Computed properties of Nb2SnSe6 (C2/m)

Nb2SnSe6 was modelled from Ta2CrTe6 (C2/m; itself a constructed crystal) by replacing Cr by Sn, then replacing Ta by Nb, then replacing Te by Se.

How was it computed?
Our DFT code relaxed the cell in r2SCAN+rVV10, with our DFT code's soft PAW datasets, plane waves to 500 eV, Gaussian smearing of 0.1 eV. That geometry also served for the hybrid HSE06 (our DFT code) and the hybrid HSE12s+SOC (our DFT code). A copy was also relaxed with rVV10 (our DFT code).

Computing times, on virtual CPUs of a shared AMD EPYC server
Method | k-points | One run
r2SCAN+rVV10 (our DFT code) | 8×4×8 | 63 s on 2 CPUs
r2SCAN+rVV10 (VASP) | 8×4×8 | not given
rVV10 (our DFT code) | 8×4×8 | 75 s on 1 CPU
r2SCAN-L (VASP) | 8×4×8 | not given
MS2 (VASP) | 8×4×8 | not given
HSE06 (our DFT code) | 8×4×8 | 3.2 min on 12 CPUs
HSE12s+SOC (our DFT code) | 8×4×8 | 9.1 min on 16 CPUs
One run is the wall time to compute the 9-atom cell from scratch, at fixed geometry with those k-points, plus any analysis of its bands, orbitals and charges, which differs between methods.

HSE06 tends to make a metal's bands too wide and its moments too large, so a GGA is often nearer to measurement. HSE12s+SOC tends to make a metal's bands too wide and its moments too large, so a GGA is often nearer to measurement. HSE12s is a refit of the screened hybrid HSE06, with more exact exchange of half the range. The density of states is a broadened average over interpolated bands, and can be 20% or more from the value at the Fermi level itself.

Where are the atoms?
The crystal is monoclinic (C2/m). Its primitive cell in extended XYZ format, in Å:
9
Lattice="0 3.5903 0 -2.4864 0 7.1471 8.2501 -1.7951 0.5742" pbc="T T T"
Sn 0 0 0
Se 2.561 0 0.926
Se 3.203 1.795 6.796
Se 1.196 0 4.454
Se 4.567 1.795 3.267
Se -0.492 1.795 1.934
Se 6.256 0 5.788
Nb 3.724 0 4.935
Nb 2.039 1.795 2.786

What does the calculation predict?
Property | r2SCAN+rVV10 | HSE06 | rVV10 | HSE12s+SOC
Formation energy (eV/atom) | −0.761 | n/a | −0.596 | n/a
Volume per atom (Å³) | 24.09 | n/a | 24.78 | n/a
Density of states at E_F (states/eV per atom) | 0.48 | 0.37 | 0.50 | 0.40

It has no band gap in r2SCAN+rVV10, and the states at the Fermi level are mainly Nb d and Se p. It has none in HSE06 or HSE12s+SOC either.